Relaxed structures: Cmcm HfGe2(010) on Pnma Cd2GeAs4(001)

4 cells of HfGe2(010) on 1 of Cd2GeAs4(001), with [001] along [100]; the film is strained by −1.9% and −3.1% in the plane and +2.6% along its normal. The learned potential PET-MAD placed the film on the substrate, for up to three pairs of terminations. DFT then relaxed up to 6 Å on each side of the interface, with the rest of the substrate held and the rest of the film rigid, and the same atoms of each slab alone.

The interface (32 As, 16 Cd, 40 Ge and 16 Hf atoms), relaxed in r2SCAN+rVV10:
104
Lattice="7.2303 0 0 0 7.4164 0 0 0 51.84" pbc="T T F"
As 0.278 3.783 6.512
As 0.272 7.347 6.508
Cd 2.626 0.001 7.644
Cd 2.626 3.703 7.654
Ge 6.765 1.857 7.817
As 6.484 5.564 7.856
As 4.38 1.853 8.39
As 2.921 5.564 9.561
As 0.808 1.851 9.935
Ge 0.538 5.564 9.967
Cd 4.308 0.211 10.589
Cd 4.314 3.505 10.588
As 6.898 0.083 11.164
As 6.901 3.625 11.162
As 3.29 0.098 13.043
As 3.29 3.61 13.043
Cd 0.666 0.19 13.615
Cd 0.666 3.518 13.615
Ge 4.191 5.562 14.219
As 4.443 1.854 14.29
As 6.555 5.562 14.758
As 0.675 1.854 15.784
Ge 3.039 1.854 16.323
As 2.787 5.562 16.252
Cd 6.564 3.898 16.926
Cd 6.564 7.226 16.926
As 3.94 3.806 17.499
As 3.94 7.318 17.499
As 0.325 3.806 19.408
As 0.325 7.318 19.408
Cd 2.949 3.898 19.98
Cd 2.949 7.226 19.98
Ge 6.654 1.854 20.584
As 6.402 5.562 20.655
As 4.29 1.854 21.123
As 2.94 5.562 22.149
As 0.828 1.854 22.617
Ge 0.576 5.562 22.688
Cd 4.281 0.19 23.291
Cd 4.281 3.518 23.291
As 6.905 0.098 23.864
As 6.905 3.61 23.864
As 3.303 0.092 25.774
As 3.303 3.611 25.774
Cd 0.676 0.082 26.329
Cd 0.676 3.623 26.329
As 4.415 1.851 27.05
Ge 4.213 5.56 26.952
As 6.526 5.561 27.591
As 0.596 1.852 28.382
As 2.733 5.559 28.908
Ge 2.932 1.851 29.028
Cd 6.6 3.813 29.728
Cd 6.601 7.308 29.729
As 3.521 3.775 30.408
As 3.52 7.344 30.407
Ge 7.192 5.559 31.734
Hf 1.746 3.76 32.587
Hf 5.41 3.774 32.598
Hf 5.41 7.345 32.598
Hf 1.746 7.358 32.587
Ge 3.585 1.851 32.815
Ge 7.185 1.851 33.074
Ge 3.574 5.559 33.34
Ge 1.542 5.559 34.741
Ge 5.602 5.559 34.75
Ge 1.834 1.851 34.858
Ge 5.308 1.851 34.851
Hf 7.188 0.089 35.721
Hf 7.188 3.613 35.721
Hf 3.571 3.803 35.675
Hf 3.571 7.315 35.675
Ge 3.572 1.851 37.871
Ge 7.187 1.851 37.871
Ge 1.764 3.705 37.889
Ge 5.379 3.705 37.889
Ge 3.572 5.559 37.871
Ge 7.187 5.559 37.871
Ge 1.764 7.413 37.889
Ge 5.379 7.413 37.889
Hf 1.764 1.851 40.06
Hf 5.379 1.851 40.06
Hf 1.764 5.559 40.06
Hf 5.379 5.559 40.06
Ge 3.571 3.705 40.827
Ge 7.186 3.705 40.827
Ge 3.571 7.413 40.827
Ge 7.186 7.413 40.827
Ge 1.761 3.701 42.691
Ge 5.376 3.701 42.691
Ge 1.761 7.409 42.691
Ge 5.376 7.409 42.691
Hf 3.569 1.847 43.157
Hf 7.184 1.847 43.157
Hf 3.569 5.555 43.157
Hf 7.184 5.555 43.157
Ge 3.568 0.003 45.447
Ge 7.183 0.003 45.447
Ge 3.568 3.711 45.447
Ge 7.183 3.711 45.447
Ge 1.759 1.854 45.49
Ge 5.374 1.854 45.49
Ge 1.759 5.562 45.49
Ge 5.374 5.562 45.49

The strained slab of Cmcm HfGe2(010) alone (32 Ge and 16 Hf atoms), relaxed in r2SCAN+rVV10:
48
Lattice="7.2303 0 0 0 7.4164 0 0 0 26.88" pbc="T T F"
Ge 7.144 5.557 6.52
Ge 3.528 1.849 6.604
Hf 1.708 3.718 7.465
Hf 5.35 3.717 7.465
Hf 1.708 7.395 7.465
Hf 5.35 7.397 7.465
Ge 7.145 1.849 8.079
Ge 3.53 5.557 8.087
Ge 1.94 1.849 9.545
Ge 5.122 1.849 9.546
Ge 1.504 5.557 9.555
Ge 5.557 5.557 9.554
Hf 7.146 0.145 10.525
Hf 7.146 3.553 10.525
Hf 3.531 3.852 10.52
Hf 3.531 7.262 10.52
Ge 3.531 1.849 12.694
Ge 7.146 1.849 12.694
Ge 1.723 3.703 12.711
Ge 5.338 3.703 12.711
Ge 3.531 5.558 12.694
Ge 7.146 5.558 12.694
Ge 1.723 7.411 12.711
Ge 5.338 7.411 12.711
Hf 1.723 1.849 14.882
Hf 5.338 1.849 14.882
Hf 1.723 5.557 14.882
Hf 5.338 5.557 14.882
Ge 3.53 3.703 15.649
Ge 7.146 3.703 15.649
Ge 3.53 7.411 15.649
Ge 7.146 7.411 15.649
Ge 1.72 3.699 17.513
Ge 5.335 3.699 17.513
Ge 1.72 7.407 17.513
Ge 5.335 7.407 17.513
Hf 3.528 1.845 17.979
Hf 7.143 1.845 17.979
Hf 3.528 5.553 17.979
Hf 7.143 5.553 17.979
Ge 3.527 0.001 20.27
Ge 7.142 0.001 20.27
Ge 1.718 1.853 20.313
Ge 5.334 1.853 20.313
Ge 3.527 3.71 20.27
Ge 7.142 3.71 20.27
Ge 1.718 5.561 20.313
Ge 5.334 5.561 20.313

The interface (32 As, 16 Cd, 40 Ge and 16 Hf atoms), relaxed in r2SCAN+rVV10:
104
Lattice="7.2303 0 0 0 7.4164 0 0 0 51.84" pbc="T T F"
As 0.278 3.783 6.623
As 0.272 7.347 6.62
Cd 2.626 0.001 7.755
Cd 2.626 3.703 7.765
Ge 6.765 1.857 7.928
As 6.484 5.564 7.967
As 4.38 1.853 8.501
As 2.921 5.564 9.671
As 0.808 1.851 10.046
Ge 0.538 5.564 10.078
Cd 4.308 0.211 10.7
Cd 4.314 3.505 10.699
As 6.898 0.083 11.275
As 6.901 3.625 11.273
As 3.29 0.098 13.154
As 3.29 3.61 13.154
Cd 0.666 0.19 13.726
Cd 0.666 3.518 13.726
Ge 4.191 5.562 14.329
As 4.443 1.854 14.4
As 6.555 5.562 14.869
As 0.675 1.854 15.895
Ge 3.039 1.854 16.434
As 2.787 5.562 16.363
Cd 6.564 3.898 17.037
Cd 6.564 7.226 17.037
As 3.94 3.806 17.61
As 3.94 7.318 17.61
As 0.325 3.806 19.519
As 0.325 7.318 19.519
Cd 2.949 3.898 20.091
Cd 2.949 7.226 20.091
Ge 6.654 1.854 20.695
As 6.402 5.562 20.766
As 4.29 1.854 21.234
As 2.94 5.562 22.26
As 0.828 1.854 22.728
Ge 0.576 5.562 22.799
Cd 4.281 0.19 23.402
Cd 4.281 3.518 23.402
As 6.905 0.098 23.975
As 6.905 3.61 23.975
As 3.281 0.078 25.866
As 3.281 3.622 25.866
Cd 0.656 0.131 26.44
Cd 0.656 3.571 26.44
As 4.441 1.85 27.069
Ge 4.18 5.558 27.081
As 6.555 5.559 27.671
As 0.644 1.851 28.544
Ge 2.987 1.85 29.059
As 2.738 5.558 29.127
Cd 6.8 3.904 29.874
Cd 6.799 7.214 29.873
As 4.061 3.749 30.129
As 4.06 7.366 30.129
Ge 3.518 3.704 32.542
Ge 7.155 3.712 32.507
Ge 3.518 7.408 32.542
Ge 7.155 7.401 32.507
Ge 1.705 1.848 32.613
Ge 1.716 5.556 32.631
Ge 5.357 1.848 32.768
Ge 5.358 5.556 32.845
Hf 5.354 0.001 34.914
Hf 1.703 3.703 34.891
Hf 5.354 3.696 34.914
Hf 1.703 7.41 34.891
Ge 3.519 1.848 35.58
Ge 7.154 1.848 35.607
Ge 3.523 5.556 35.577
Ge 7.15 5.557 35.608
Ge 1.724 1.849 37.386
Ge 5.339 1.849 37.386
Ge 1.724 5.557 37.386
Ge 5.339 5.557 37.386
Hf 3.532 3.702 38.153
Hf 7.147 3.702 38.153
Hf 3.532 7.411 38.153
Hf 7.147 7.411 38.153
Ge 3.532 1.849 40.323
Ge 7.147 1.849 40.323
Ge 1.724 3.702 40.341
Ge 5.339 3.702 40.341
Ge 3.532 5.557 40.323
Ge 7.147 5.557 40.323
Ge 1.724 7.41 40.341
Ge 5.339 7.41 40.341
Hf 1.724 1.845 42.493
Hf 5.339 1.845 42.493
Hf 1.724 5.553 42.493
Hf 5.339 5.553 42.493
Ge 3.531 3.7 43.265
Ge 7.146 3.7 43.265
Ge 3.531 7.408 43.265
Ge 7.146 7.408 43.265
Hf 3.529 1.849 45.245
Hf 7.144 1.849 45.245
Hf 3.529 5.557 45.245
Hf 7.144 5.557 45.245
Ge 1.723 3.702 45.354
Ge 5.338 3.702 45.354
Ge 1.723 7.41 45.354
Ge 5.338 7.41 45.354

The strained slab of Cmcm HfGe2(010) alone (32 Ge and 16 Hf atoms), relaxed in r2SCAN+rVV10:
48
Lattice="7.2303 0 0 0 7.4164 0 0 0 25.92" pbc="T T F"
Ge 3.506 3.703 6.471
Ge 7.121 3.703 6.471
Ge 3.506 7.411 6.471
Ge 7.121 7.411 6.471
Ge 1.699 1.849 6.681
Ge 5.314 1.849 6.681
Ge 1.699 5.558 6.681
Ge 5.314 5.558 6.681
Hf 1.699 3.703 8.983
Hf 5.314 3.703 8.983
Hf 1.699 7.411 8.983
Hf 5.314 7.411 8.983
Ge 3.506 1.849 9.435
Ge 7.122 1.849 9.435
Ge 3.506 5.557 9.435
Ge 7.122 5.557 9.435
Ge 1.697 1.849 11.31
Ge 5.312 1.849 11.31
Ge 1.697 5.557 11.31
Ge 5.312 5.557 11.31
Hf 3.505 3.703 12.076
Hf 7.12 3.703 12.076
Hf 3.505 7.411 12.076
Hf 7.12 7.411 12.076
Ge 3.505 1.849 14.247
Ge 7.12 1.849 14.247
Ge 3.505 5.557 14.247
Ge 7.12 5.557 14.247
Ge 1.697 3.703 14.264
Ge 5.313 3.703 14.264
Ge 1.697 7.411 14.264
Ge 5.313 7.411 14.264
Hf 1.697 1.845 16.417
Hf 5.312 1.845 16.417
Hf 1.697 5.553 16.417
Hf 5.312 5.553 16.417
Ge 3.504 3.7 17.188
Ge 7.119 3.7 17.188
Ge 3.504 7.408 17.188
Ge 7.119 7.408 17.188
Hf 3.502 1.849 19.168
Hf 7.117 1.849 19.168
Hf 3.502 5.558 19.168
Hf 7.117 5.558 19.168
Ge 1.696 3.702 19.277
Ge 5.311 3.702 19.277
Ge 1.696 7.41 19.277
Ge 5.311 7.41 19.277
